Relaxed point defects in Sr2FeCrAsO3 (P4/nmm)

Each is one defect in a periodic cell, named by the atoms that it adds and removes. Nearby atoms may have rearranged, and its site needn't be the most stable one. Unless it was free, the lattice is the bulk crystal's, which may come from another functional.

One interstitial He atom (As4Cr4Fe4HeO12Sr8), relaxed in r2SCAN with the lattice free:
33
Lattice="-0.0015 -0.0015 -15.7927 3.9276 -3.9246 15.7927 -3.9659 -3.9659 15.7919" pbc="T T T"
O 0.953 -0.955 -11.12
O -1.032 -1.106 -9.018
Sr -1.029 -1.051 -6.538
O 0.951 -0.957 -4.681
As 0.942 -2.931 -1.435
Fe -1.034 -2.936 -0.004
Fe 2.913 -2.915 -0.004
Fe 0.956 -0.959 -0.004
Sr 0.95 -2.927 3.093
O -1.028 -2.938 4.612
O 0.934 -4.901 4.665
O 2.918 -2.918 4.727
Cr -1.038 -4.908 4.901
Cr 2.909 -4.893 4.902
Sr -2.919 -2.941 6.53
Sr 0.861 -2.935 6.53
O -1.03 -4.775 6.774
He 2.919 -2.92 7.892
O -2.864 -2.938 9.009
O 0.807 -2.939 9.009
Sr -1.033 -4.83 9.254
Cr 0.939 -2.93 10.883
O 0.933 -4.902 11.119
O 2.917 -2.919 11.058
O -1.03 -2.94 11.172
Sr -1.042 -4.919 12.691
Sr 2.906 -4.888 12.692
As 0.92 -6.876 14.356
Fe 0.937 -4.904 15.788
As -1.037 -4.911 17.219
As 2.909 -4.887 17.22
Sr 0.921 -6.872 18.885
Cr 0.926 -6.875 26.675

One O vacancy (As16Cr16Fe16O47Sr32, net moment 0.1 μB), relaxed in r2SCAN:
127
Lattice="-7.8996 -7.8996 -0.0012 19.6732 4.0255 0.0017 19.6744 4.0267 15.8052" pbc="T T T"
As -1.006 -4.911 1.435
As 2.926 -4.901 1.431
As 2.942 -0.959 1.433
As 6.873 -0.948 1.431
As 10.814 -0.932 1.434
As 14.762 3.02 1.437
As 18.686 3.038 1.447
As 14.749 -0.899 1.455
Sr -2.98 -6.891 3.095
Sr 0.972 -2.939 3.095
Sr 4.9 -2.921 3.092
Sr 8.835 -2.902 3.095
Sr 12.765 -2.883 3.05
Sr 8.852 1.026 3.092
Sr 12.782 1.045 3.097
Sr 16.716 1.068 3.093
O 0.96 -4.907 4.686
O 4.891 -4.887 4.687
O 2.937 -2.93 4.702
O 6.866 -2.914 4.687
O 10.808 -2.894 4.684
O 14.719 -2.876 4.684
O 4.907 -0.958 4.701
O 8.844 -0.937 4.702
O 12.772 -0.929 4.684
O 16.7 -0.898 4.703
O 6.886 1.017 4.687
O 10.816 1.033 4.702
O 14.749 1.052 4.703
O 18.678 1.078 4.703
O 16.726 3.031 4.703
O 20.653 3.06 4.685
Cr 2.927 -4.897 4.921
Cr 6.858 -4.878 4.918
Cr 6.876 -0.947 4.921
Cr 10.807 -0.927 4.925
Cr 14.739 -0.909 4.921
Cr 18.67 -0.89 4.919
Cr 18.689 3.042 4.923
Cr 22.62 3.059 4.926
Sr 12.764 -2.884 6.426
Sr 4.916 -2.937 6.546
Sr 8.837 1.042 6.546
Sr 16.713 1.065 6.539
Sr 8.831 -2.902 6.556
Sr 12.78 1.047 6.557
Sr 20.645 1.083 6.558
Sr 24.594 5.032 6.558
O 2.924 -4.9 6.803
O 6.853 -4.877 6.801
O 6.874 -0.95 6.803
O 10.842 -0.967 6.82
O 14.705 -0.943 6.816
O 18.67 -0.895 6.803
O 18.717 3.069 6.818
O 22.58 3.094 6.821
O 8.791 -2.905 8.993
O 20.642 1.043 8.994
O 12.783 1.085 8.994
O 16.711 1.064 9.009
O 24.572 1.104 9.011
O 24.632 5.035 8.995
O 28.526 5.05 9.012
Sr 6.837 -4.865 9.249
Sr 18.683 -0.911 9.25
Sr 22.598 -0.875 9.251
Sr 10.71 -0.837 9.267
Sr 14.831 -0.817 9.265
Sr 18.589 2.942 9.266
Sr 22.71 2.962 9.268
Sr 26.546 3.076 9.252
Cr 8.824 -2.907 10.876
Cr 12.759 -2.889 10.95
Cr 12.778 1.046 10.878
Cr 16.708 1.061 10.91
Cr 20.641 1.076 10.877
Cr 24.582 1.089 10.906
Cr 24.593 5.03 10.879
Cr 28.511 5.06 10.906
O 10.788 -2.897 11.011
O 14.731 -2.88 11.01
O 12.768 -0.916 11.01
O 20.65 3.04 11.012
O 16.7 -0.901 11.112
O 20.629 -0.884 11.126
O 24.565 -0.865 11.126
O 14.747 1.052 11.112
O 18.674 1.07 11.111
O 22.61 1.086 11.113
O 26.538 1.107 11.127
O 16.718 3.026 11.111
O 24.585 3.063 11.113
O 28.508 3.088 11.113
O 26.557 5.043 11.127
O 30.484 5.063 11.113
Sr 14.718 -0.93 12.69
Sr 18.662 -0.893 12.714
Sr 22.598 -0.876 12.712
Sr 18.697 3.049 12.687
Sr 22.606 3.065 12.687
Sr 26.546 3.076 12.712
Sr 30.487 3.084 12.687
Sr 34.428 7.04 12.716
As 12.754 -2.893 14.341
As 16.673 -2.864 14.348
As 16.709 1.061 14.339
As 20.636 1.089 14.349
As 28.51 1.114 14.349
As 32.457 5.05 14.349
As 24.571 1.105 14.353
As 28.527 5.049 14.354
Fe 14.705 -2.852 15.802
Fe 16.704 -0.904 15.795
Fe 20.632 -0.879 15.794
Fe 24.57 -0.872 15.791
Fe 18.667 1.086 15.793
Fe 22.602 1.099 15.796
Fe 26.542 1.11 15.794
Fe 30.473 1.128 15.794
Fe 20.65 3.052 15.793
Fe 24.578 3.072 15.795
Fe 28.521 3.08 15.797
Fe 32.469 3.083 15.804
Fe 26.549 5.049 15.791
Fe 30.494 5.057 15.795
Fe 34.417 5.082 15.796
Fe 36.407 7.045 15.795
